Relaxed crystal structures

UFeNiRh4 (P4/mmm), relaxed in PBE:
{"group": "P4/mmm", "cell": {"a": 4.015, "c": 6.777}, "sites": [["U", "1a", 0, 0, 0], ["Fe", "1b", 0, 0, 0.5], ["Ni", "1c", 0.5, 0.5, 0], ["Rh", "4i", 0, 0.5, 0.2713]]}
